Relaxed point defects in Cs4Tc6S13 (C2/c)

Each is one defect in a periodic cell, named by the atoms that it adds and removes. Nearby atoms may have rearranged, and its site needn't be the most stable one. Unless it was free, the lattice is the bulk crystal's, which may come from another functional.

One interstitial H atom (Cs16HS52Tc24, charge +1), loosely relaxed in r2SCAN+rVV10:
93
Lattice="-9.9628 0 0.0149 2.5064 0 -13.3564 0 -17.1147 0" pbc="T T T"
S -3.814 -10.126 -13.306
S 1.212 -1.57 -13.302
Tc 0.929 -5.838 -13.064
Tc -4.051 -14.424 -13.048
S -2.143 -13.072 -12.677
S -7.113 -4.496 -12.671
S -7.59 -7.885 -12.553
S -2.709 -16.516 -12.516
Tc -6.33 -13.43 -12.29
Tc -1.343 -4.85 -12.304
Cs -4.891 -2.07 -12.25
Cs 0.034 -10.707 -12.119
Tc -4.153 -12.079 -11.891
Tc 0.836 -3.509 -11.901
S -6.349 -11.251 -11.316
S -1.353 -2.683 -11.321
S 1.671 -14.017 -11.015
S -3.327 -5.423 -11.033
S 0.362 -5.523 -10.763
S -4.62 -14.088 -10.749
Cs -0.074 -16.781 -10.384
Cs -4.996 -8.22 -10.318
S -3.071 -10.961 -10.034
S -8.067 -2.381 -10.023
Cs -6.134 -16.771 -9.602
Cs -1.155 -8.194 -9.574
S -1.558 -14.076 -9.272
S -6.553 -5.522 -9.283
S -7.83 -13.98 -8.97
S -2.87 -5.425 -9.002
S 0.166 -11.234 -8.685
S -4.825 -2.685 -8.708
Tc -2.031 -12.068 -8.131
Tc -7.021 -3.507 -8.145
Cs -6.321 -10.661 -7.751
Tc 0.14 -13.411 -7.716
Tc -4.853 -4.854 -7.728
Cs -1.331 -2.081 -7.75
S -3.487 -16.505 -7.507
S -8.478 -7.957 -7.489
S -4.052 -13.042 -7.361
S 0.921 -4.482 -7.394
Tc -2.145 -14.407 -6.976
Tc -7.138 -5.849 -6.987
S -2.414 -10.123 -6.733
S -7.397 -1.564 -6.747
S -0.056 -15.547 -6.604
S -5.047 -6.994 -6.613
Tc -0.323 -11.265 -6.354
Tc -5.309 -2.706 -6.371
S -8.375 -12.628 -5.955
S -3.406 -4.072 -5.982
S 0.997 -9.157 -5.827
S -3.961 -0.608 -5.841
Cs -6.134 -15.049 -5.608
Tc -2.603 -12.262 -5.617
Cs -1.136 -6.434 -5.621
Tc -7.595 -3.698 -5.632
Tc -0.432 -13.608 -5.203
Tc -5.428 -5.045 -5.215
S -7.626 -5.872 -4.652
S -2.627 -14.432 -4.639
S 0.385 -3.123 -4.375
S -4.579 -11.687 -4.335
S -0.903 -11.596 -4.057
S -5.895 -3.036 -4.077
Cs -6.304 -8.904 -3.803
Cs -1.321 -0.347 -3.745
S 0.625 -14.747 -3.334
S -4.405 -6.153 -3.312
Cs -2.525 -8.896 -3.117
Cs -7.382 -0.349 -2.957
S -7.804 -11.604 -2.598
S -2.825 -3.033 -2.605
S -4.108 -11.72 -2.307
S -9.109 -3.123 -2.332
S -1.11 -5.885 -2.054
S -6.09 -14.446 -2.031
H -9.278 -8.575 -1.72
Tc -8.281 -13.625 -1.459
Tc -3.3 -5.042 -1.466
Cs -7.482 -6.376 -1.165
Cs -2.557 -15.068 -1.081
Tc -6.103 -12.276 -1.052
Tc -1.116 -3.703 -1.065
S 0.044 -9.27 -0.76
S -4.74 -0.605 -0.833
S -0.34 -12.64 -0.68
S -5.302 -4.039 -0.675
Tc -8.378 -11.307 -0.3
Tc -3.39 -2.7 -0.305
S -8.649 -15.562 -0.056
S -3.652 -6.994 -0.066

One interstitial H atom (Cs16HS52Tc24, charge -1), loosely relaxed in r2SCAN+rVV10:
93
Lattice="-9.9628 0 0.0149 2.5064 0 -13.3564 0 -17.1147 0" pbc="T T T"
S -1.441 -6.834 -13.251
S 1.084 -1.479 -13.245
Tc -3.937 -14.558 -13.024
Tc 0.64 -5.711 -12.772
S -2.002 -13.25 -12.572
S -2.668 -16.6 -12.473
Tc -6.219 -13.472 -12.465
Cs 0.334 -10.879 -12.377
S -7.361 -4.42 -12.39
Cs -5.134 -1.908 -12.387
Tc -1.63 -4.633 -12.255
Tc -4.042 -12.175 -11.971
S 1.73 -7.769 -11.914
Tc 0.58 -3.34 -11.779
S -6.228 -11.274 -11.571
S -1.613 -2.417 -11.384
S 1.691 -13.999 -11.236
Cs -4.963 -8.194 -11.153
S -3.711 -5.071 -11.093
S -4.652 -14.131 -10.779
H 1.753 -7.373 -10.631
S -0.08 -5.235 -10.555
Cs -0.063 -16.664 -10.306
S -3.17 -10.938 -10.026
S 1.664 -2.313 -9.853
Cs -1.179 -8.269 -9.774
Cs -6.169 -16.769 -9.432
S -1.645 -14.039 -9.318
S -7.843 -13.923 -9.181
S -3.227 -5.666 -9.164
S -6.738 -5.571 -9.224
S 0.16 -11.219 -8.841
S -4.974 -2.752 -8.699
Tc -2.021 -12.024 -8.17
Tc -7.158 -3.543 -8.05
Cs -6.221 -10.498 -8.031
Tc 0.153 -13.392 -7.873
Cs -1.493 -2.202 -7.911
Tc -4.994 -4.923 -7.718
S -3.467 -16.503 -7.471
S 1.397 -7.925 -7.535
S -4.012 -12.958 -7.281
S 0.807 -4.509 -7.21
Tc -2.101 -14.361 -6.998
Tc -7.239 -5.89 -6.914
S -2.29 -10.077 -6.759
S -0.011 -15.533 -6.749
S -5.149 -7.051 -6.593
S -7.463 -1.617 -6.621
Tc -0.2 -11.252 -6.478
Tc -5.37 -2.77 -6.338
S -8.251 -12.639 -6.208
S -3.451 -4.16 -6.037
S -8.833 -9.207 -5.879
S -4.035 -0.622 -5.829
Tc -2.441 -12.199 -5.623
Tc -7.629 -3.761 -5.512
Cs -5.928 -14.845 -5.36
Cs -1.215 -6.608 -5.383
Tc -0.279 -13.593 -5.325
Tc -5.45 -5.119 -5.18
S -2.46 -14.362 -4.632
S -7.635 -5.944 -4.564
S -0.646 -11.566 -4.158
S -4.208 -11.436 -4.18
S 0.336 -3.251 -4.224
S -5.863 -3.115 -4.026
Cs -1.29 -0.354 -3.889
S -9.112 -14.804 -3.52
Cs -6.389 -8.908 -3.485
S -4.312 -6.218 -3.302
Cs -7.379 -0.44 -3.077
S -7.365 -11.904 -2.789
S -2.825 -3.038 -2.574
Cs -2.239 -9.028 -2.529
S -3.744 -12.031 -2.248
S -9.203 -3.094 -2.171
S -5.839 -14.728 -1.96
S -1.229 -5.907 -1.73
Tc -8.033 -13.788 -1.573
Tc -3.419 -4.99 -1.366
S -9.087 -9.334 -1.164
Tc -5.827 -12.513 -1.08
Cs -7.795 -6.208 -1.109
Cs -2.335 -15.19 -0.988
S -0.09 -12.704 -0.972
Tc -1.243 -3.673 -0.895
S -4.785 -0.561 -0.878
S -5.456 -3.909 -0.759
Tc -8.102 -11.383 -0.56
Tc -3.525 -2.6 -0.325
S -8.551 -15.67 -0.123
S -5.962 -10.342 -0.076

One interstitial H atom (Cs16HS52Tc24, charge -2, atomic moments summing to 1 μB), loosely relaxed in r2SCAN+rVV10:
93
Lattice="-9.9628 0 0.0149 2.5064 0 -13.3564 0 -17.1147 0" pbc="T T T"
S -1.434 -6.84 -13.254
S 1.079 -1.474 -13.24
Tc -3.939 -14.555 -13.027
Tc 0.645 -5.715 -12.772
S -2.004 -13.248 -12.573
S -2.673 -16.597 -12.477
Tc -6.224 -13.474 -12.467
Cs 0.33 -10.875 -12.372
S -7.36 -4.419 -12.384
Cs -5.129 -1.926 -12.37
Tc -1.631 -4.639 -12.258
Tc -4.047 -12.175 -11.972
S 1.735 -7.774 -11.905
Tc 0.582 -3.337 -11.772
S -6.233 -11.276 -11.57
S -1.617 -2.421 -11.384
S 1.686 -14.006 -11.243
Cs -4.968 -8.184 -11.144
S -3.708 -5.084 -11.102
S -4.658 -14.136 -10.782
H 1.766 -7.37 -10.627
S -0.079 -5.236 -10.556
Cs -0.076 -16.671 -10.297
S -3.175 -10.932 -10.033
S 1.662 -2.305 -9.851
Cs -1.172 -8.265 -9.772
Cs -6.171 -16.787 -9.41
S -1.649 -14.038 -9.318
S -7.847 -13.934 -9.187
S -3.228 -5.683 -9.17
S -6.742 -5.573 -9.219
S 0.159 -11.22 -8.843
S -4.97 -2.758 -8.703
Tc -2.026 -12.019 -8.175
Tc -7.161 -3.537 -8.053
Cs -6.227 -10.492 -8.02
Tc 0.153 -13.396 -7.876
Cs -1.502 -2.231 -7.924
Tc -4.987 -4.932 -7.724
S -3.456 -16.505 -7.475
S 1.39 -7.926 -7.534
S -4.014 -12.956 -7.283
S 0.81 -4.506 -7.203
Tc -2.107 -14.37 -6.999
Tc -7.243 -5.899 -6.909
S -2.291 -10.076 -6.76
S -0.014 -15.535 -6.749
S -5.151 -7.059 -6.594
S -7.457 -1.612 -6.618
Tc -0.199 -11.247 -6.479
Tc -5.361 -2.761 -6.341
S -8.253 -12.641 -6.209
S -3.45 -4.165 -6.041
S -8.841 -9.208 -5.877
S -4.031 -0.619 -5.828
Tc -2.446 -12.198 -5.622
Tc -7.631 -3.753 -5.503
Cs -5.926 -14.844 -5.368
Cs -1.201 -6.579 -5.373
Tc -0.279 -13.598 -5.322
Tc -5.443 -5.129 -5.177
S -2.462 -14.363 -4.632
S -7.636 -5.94 -4.559
S -0.648 -11.568 -4.16
S -4.212 -11.428 -4.18
S 0.343 -3.234 -4.215
S -5.852 -3.119 -4.03
Cs -1.29 -0.358 -3.899
S -9.11 -14.808 -3.516
Cs -6.395 -8.892 -3.494
S -4.304 -6.226 -3.302
Cs -7.369 -0.45 -3.1
S -7.365 -11.898 -2.789
S -2.822 -3.035 -2.572
Cs -2.23 -9.021 -2.537
S -3.746 -12.021 -2.244
S -9.199 -3.077 -2.158
S -5.838 -14.724 -1.963
S -1.221 -5.902 -1.73
Tc -8.032 -13.785 -1.574
Tc -3.417 -4.994 -1.372
S -9.086 -9.332 -1.161
Tc -5.829 -12.509 -1.08
Cs -7.798 -6.192 -1.114
Cs -2.338 -15.199 -0.993
S -0.093 -12.703 -0.974
Tc -1.237 -3.667 -0.892
S -4.797 -0.559 -0.881
S -5.453 -3.912 -0.764
Tc -8.104 -11.383 -0.559
Tc -3.528 -2.595 -0.327
S -8.55 -15.668 -0.128
S -5.967 -10.34 -0.075
